Relaxed structures from a DFT study of these cases:
- Au (Fm-3m)
- pseudomorphic Au on Zr(0001)

They can include metastable forms and reference structures, such as a clean host or a free molecule. Learned potentials proposed many of the starting structures, and made any amorphous part.

Whole layers (AuZr8, net moment 1.1 μB), relaxed in r2SCAN+rVV10 with the first 2 atoms held:
9
Lattice="3.2337 0 0 1.6168 2.8005 0 0 0 40" pbc="T T F"
Zr 0 0 2
Zr 3.234 1.867 4.569
Zr 0.001 0 7.169
Zr 3.235 1.867 9.744
Zr 0.002 0 12.298
Zr 3.236 1.867 14.877
Zr 0.003 0 17.461
Zr 3.237 1.867 19.978
Au 0.004 0 22.108

Whole layers (AuZr8, net moment 1.1 μB), relaxed in r2SCAN+rVV10 with the first 2 atoms held:
9
Lattice="3.2337 0 0 1.6168 2.8005 0 0 0 40" pbc="T T F"
Zr 0 0 2
Zr 3.234 1.867 4.569
Zr 0.001 0.002 7.167
Zr 3.235 1.87 9.743
Zr 0.002 0.003 12.297
Zr 3.236 1.871 14.876
Zr 0.003 0.005 17.461
Zr 3.237 1.872 19.962
Au 1.621 0.938 22.086

Whole layers (AuZr8), relaxed in PBEsol with the first 2 atoms held:
9
Lattice="3.1849 0 0 1.5924 2.7582 0 0 0 39.3964" pbc="T T F"
Zr 0 0 1.97
Zr 3.185 1.839 4.5
Zr 0 0 7.084
Zr 3.185 1.84 9.658
Zr 3.185 0.001 12.198
Zr 3.185 1.84 14.773
Zr 3.185 0.001 17.328
Zr 3.185 1.839 19.842
Au 1.593 0.919 21.975

Whole layers (AuZr8), relaxed in rev-vdW-DF2 with the first 2 atoms held:
9
Lattice="3.2066 0 0 1.6033 2.777 0 0 0 39.6648" pbc="T T F"
Zr 0 0 1.983
Zr 3.207 1.851 4.531
Zr 3.206 0.001 7.128
Zr 3.206 1.852 9.719
Zr 3.206 0.001 12.273
Zr 3.206 1.853 14.862
Zr 3.206 0.001 17.436
Zr 3.206 1.852 19.958
Au 1.603 0.926 22.114

Whole layers (AuZr8, net moment 0.3 μB), relaxed in RPBE with the first 2 atoms held:
9
Lattice="3.2599 0 0 1.63 2.8232 0 0 0 40.324" pbc="T T F"
Zr 0 0 2.016
Zr 3.26 1.882 4.606
Zr 1.63 2.822 7.236
Zr 3.26 1.881 9.852
Zr 1.631 2.821 12.44
Zr 3.261 1.88 15.054
Zr 1.631 2.821 17.671
Zr 3.261 1.88 20.21
Au 1.631 0.938 22.386

Whole layers (Au2Zr8, net moment 1.1 μB), relaxed in r2SCAN+rVV10 with the first 2 atoms held:
10
Lattice="3.2337 0 0 1.6168 2.8005 0 0 0 40" pbc="T T F"
Zr 0 0 2
Zr 3.234 1.867 4.569
Zr 1.617 2.8 7.165
Zr 3.233 1.866 9.742
Zr 1.616 2.798 12.296
Zr 3.233 1.864 14.861
Zr 1.616 2.796 17.462
Zr 3.233 1.862 19.959
Au 1.616 0.928 22.096
Au 3.232 1.861 24.232

Whole layers (Au2Zr8, net moment 1.1 μB), relaxed in r2SCAN+rVV10 with the first 2 atoms held:
10
Lattice="3.2337 0 0 1.6168 2.8005 0 0 0 40" pbc="T T F"
Zr 0 0 2
Zr 3.234 1.867 4.569
Zr 0.002 0.003 7.166
Zr 3.237 1.873 9.742
Zr 0.005 0.008 12.296
Zr 3.239 1.876 14.863
Zr 0.006 0.009 17.462
Zr 3.24 1.876 19.96
Au 1.623 0.942 22.1
Au 0.006 0.008 24.248

Whole layers (Au2Zr8), relaxed in PBEsol with the first 2 atoms held:
10
Lattice="3.1849 0 0 1.5924 2.7582 0 0 0 39.3964" pbc="T T F"
Zr 0 0 1.97
Zr 3.185 1.839 4.5
Zr 3.182 0 7.082
Zr 3.179 1.839 9.657
Zr 4.769 2.758 12.191
Zr 3.174 1.838 14.761
Zr 4.765 2.758 17.326
Zr 3.171 1.838 19.823
Au 1.578 0.919 21.979
Au 3.17 1.838 24.125

Whole layers (Au2Zr8), relaxed in rev-vdW-DF2 with the first 2 atoms held:
10
Lattice="3.2066 0 0 1.6033 2.777 0 0 0 39.6648" pbc="T T F"
Zr 0 0 1.983
Zr 3.207 1.851 4.531
Zr 1.609 2.776 7.129
Zr 3.217 1.849 9.722
Zr 1.617 2.774 12.273
Zr 3.224 1.848 14.859
Zr 1.623 2.773 17.444
Zr 3.226 1.848 19.952
Au 1.622 0.922 22.125
Au 3.225 1.848 24.327

Whole layers (Au2Zr8, net moment 0.3 μB), relaxed in RPBE with the first 2 atoms held:
10
Lattice="3.2599 0 0 1.63 2.8232 0 0 0 40.324" pbc="T T F"
Zr 0 0 2.016
Zr 3.26 1.882 4.606
Zr 0.001 0 7.236
Zr 3.261 1.882 9.852
Zr 1.632 2.823 12.438
Zr 3.262 1.882 15.045
Zr 0.002 0 17.677
Zr 3.262 1.882 20.206
Au 1.632 0.941 22.394
Au 3.262 1.882 24.642

Whole layers (Au3Zr8, net moment 1.1 μB), relaxed in r2SCAN+rVV10 with the first 2 atoms held:
11
Lattice="3.2337 0 0 1.6168 2.8005 0 0 0 40" pbc="T T F"
Zr 0 0 2
Zr 3.234 1.867 4.569
Zr 0.002 0.001 7.166
Zr 3.238 1.87 9.744
Zr 0.005 0.004 12.299
Zr 3.24 1.873 14.864
Zr 0.008 0.008 17.463
Zr 3.242 1.877 19.968
Au 1.626 0.944 22.126
Au 3.244 1.878 24.267
Au 0.01 0.011 26.324

Whole layers (Au3Zr8, net moment 1.1 μB), relaxed in r2SCAN+rVV10 with the first 2 atoms held:
11
Lattice="3.2337 0 0 1.6168 2.8005 0 0 0 40" pbc="T T F"
Zr 0 0 2
Zr 3.234 1.867 4.569
Zr 4.848 2.8 7.165
Zr 3.229 1.865 9.742
Zr 4.844 2.798 12.296
Zr 3.226 1.863 14.861
Zr 4.843 2.796 17.46
Zr 3.226 1.861 19.963
Au 1.61 0.927 22.117
Au 3.228 1.86 24.277
Au 1.611 0.926 26.354

Whole layers (Au3Zr8), relaxed in PBEsol with the first 2 atoms held:
11
Lattice="3.1849 0 0 1.5924 2.7582 0 0 0 39.3964" pbc="T T F"
Zr 0 0 1.97
Zr 3.185 1.839 4.5
Zr 1.592 2.756 7.084
Zr 3.185 1.835 9.661
Zr 1.592 2.753 12.197
Zr 3.185 1.832 14.765
Zr 1.592 2.75 17.332
Zr 3.185 1.831 19.835
Au 1.592 0.911 22.013
Au 3.185 1.831 24.166
Au 1.592 2.75 26.243

Whole layers (Au3Zr8), relaxed in rev-vdW-DF2 with the first 2 atoms held:
11
Lattice="3.2066 0 0 1.6033 2.777 0 0 0 39.6648" pbc="T T F"
Zr 0 0 1.983
Zr 3.207 1.851 4.531
Zr 0 0 7.129
Zr 3.207 1.852 9.723
Zr 3.207 0.001 12.273
Zr 3.207 1.853 14.856
Zr 3.207 0.002 17.442
Zr 3.207 1.853 19.955
Au 1.603 0.927 22.148
Au 3.207 1.853 24.349
Au 3.207 0.002 26.473

Whole layers (Au3Zr8, net moment 0.3 μB), relaxed in RPBE with the first 2 atoms held:
11
Lattice="3.2599 0 0 1.63 2.8232 0 0 0 40.324" pbc="T T F"
Zr 0 0 2.016
Zr 3.26 1.882 4.606
Zr 1.63 2.823 7.236
Zr 3.26 1.882 9.853
Zr 1.63 2.822 12.44
Zr 3.26 1.881 15.044
Zr 1.63 2.822 17.675
Zr 3.26 1.881 20.212
Au 1.63 0.94 22.421
Au 3.26 1.881 24.672
Au 1.63 2.822 26.829

Whole layers (AuZr8, net moment 0.3 μB), relaxed in r2SCAN+rVV10 with the first 2 atoms held:
9
Lattice="3.2337 0 0 1.6168 2.8005 0 0 0 40" pbc="T T F"
Zr 0 0 2
Zr 3.234 1.867 4.569
Zr 0 0 7.176
Zr 3.234 1.867 9.744
Zr 0 0 12.297
Zr 3.234 1.867 14.915
Zr 3.233 0 17.413
Au 3.233 1.867 19.685
Zr 3.233 0 21.867

Whole layers (AuZr8, net moment 1.5 μB), relaxed in r2SCAN+rVV10 with the first 2 atoms held:
9
Lattice="3.2337 0 0 1.6168 2.8005 0 0 0 40" pbc="T T F"
Zr 0 0 2
Zr 3.234 1.867 4.569
Zr 0 0 7.174
Zr 3.233 1.867 9.744
Zr 3.233 0 12.296
Zr 3.233 1.867 14.914
Zr 3.232 0 17.418
Au 3.232 1.867 19.718
Zr 1.616 0.932 21.931

Whole layers (AuZr8, net moment 0.5 μB), relaxed in PBEsol with the first 2 atoms held:
9
Lattice="3.1849 0 0 1.5924 2.7582 0 0 0 39.3964" pbc="T T F"
Zr 0 0 1.97
Zr 3.185 1.839 4.5
Zr 1.595 2.757 7.085
Zr 3.19 1.836 9.651
Zr 1.6 2.755 12.196
Zr 3.194 1.834 14.786
Zr 1.603 2.753 17.289
Au 3.196 1.834 19.591
Zr 1.604 0.914 21.82

Whole layers (AuZr8, net moment 0.5 μB), relaxed in rev-vdW-DF2 with the first 2 atoms held:
9
Lattice="3.2066 0 0 1.6033 2.777 0 0 0 39.6648" pbc="T T F"
Zr 0 0 1.983
Zr 3.207 1.851 4.531
Zr 3.206 0 7.131
Zr 3.205 1.852 9.713
Zr 3.204 0.001 12.271
Zr 3.203 1.853 14.879
Zr 3.202 0.002 17.392
Au 3.202 1.853 19.714
Zr 1.598 0.928 21.967

Whole layers (AuZr8, net moment 0.4 μB), relaxed in RPBE with the first 2 atoms held:
9
Lattice="3.2599 0 0 1.63 2.8232 0 0 0 40.324" pbc="T T F"
Zr 0 0 2.016
Zr 3.26 1.882 4.606
Zr 0 0 7.242
Zr 3.261 1.882 9.849
Zr 1.631 2.823 12.437
Zr 3.261 1.882 15.084
Zr 1.631 2.823 17.619
Au 3.261 1.881 19.973
Zr 1.631 0.94 22.24
